Crystal record: Fr2NiHF3 (Fmm2)

This crystal was built from Fr2PtH4 (I4/mmm; itself a constructed crystal) by replacing Pt by Ni, then replacing 75% of the H by F in an ordered pattern.

HSE06: hybrid DFT (VASP), gave the structure
r2SCAN: meta-GGA DFT (VASP), relaxed for itself

Computing times, on virtual CPUs of a shared Intel Xeon server
Method | k-points | One run
HSE06 (VASP) | 3×3×3 | 5.6 min on 8 CPUs
r2SCAN (VASP) | 5×5×5 | 7.1 min on 2 CPUs
HLE17 (VASP) | 5×5×5 | 13 min on 1 CPU
DD-r2SCANH (VASP) | 3×3×3 | 4.4 min on 8 CPUs
One run is the wall time to compute the 7-atom cell from scratch, at fixed geometry with those k-points, plus any analysis of its bands, orbitals and charges, which differs between methods. One run of DD-r2SCANH (VASP) leaves out the run for its permittivity. Semilocal runs correct the energies, forces and stresses of HSE06 (VASP) for a coarse k-mesh, and a single run's time leaves them out.

The properties listed below are for a state with no moment on Ni. The HSE06 k-mesh is coarse, which can put its gap about 0.05 eV off.

Property | Method and value
Band gap (eV) | HSE06 gives 4.12, r2SCAN gives 1.85
Formation energy (eV/atom) | HSE06 gives −1.943, r2SCAN gives −1.949
Volume per atom (Å³) | HSE06 gives 25.58, r2SCAN gives 24.73
Harmonic-mean electron mass (m_e) | HSE06 gives 1.725, r2SCAN gives 2.357

In HSE06 the gap is indirect; the conduction edge is mainly Ni d. The hybrid DD-r2SCANH in the program VASP disagrees on the band gap, giving 7.30 eV. HLE17 in the program VASP disagrees on the harmonic-mean electron mass, giving 3.495 m_e. mBJ in the program VASP has no result, as it failed a test of convergence. The Bethe-Salpeter method HSE06+BSE in the program VASP has no result, as its attraction between an electron and a hole came out nearly as large as the gap, or larger.

At 0 K, the machine-learned potential PET-MAD-S 1.6 finds a vibration that is very soft or unstable. Its HSE06 energy of mixing from Fr2NiH4 and Fr2NiF4 in the I4/mmm structure is −18 meV/atom.

data_Fr2NiHF3
_symmetry_space_group_name_H-M 'Fmm2'
_symmetry_Int_Tables_number 42
_cell_length_a 8.247
_cell_length_b 9.433
_cell_length_c 9.208
_cell_angle_alpha 90
_cell_angle_beta 90
_cell_angle_gamma 90
loop_
_atom_site_label
_atom_site_fract_x
_atom_site_fract_y
_atom_site_fract_z
F1 0 0 0.1982
H1 0 0 0.8306
F2 0 0.3058 0.4925
Ni1 0 0 0.9913
Fr1 0.25 0.25 0.2474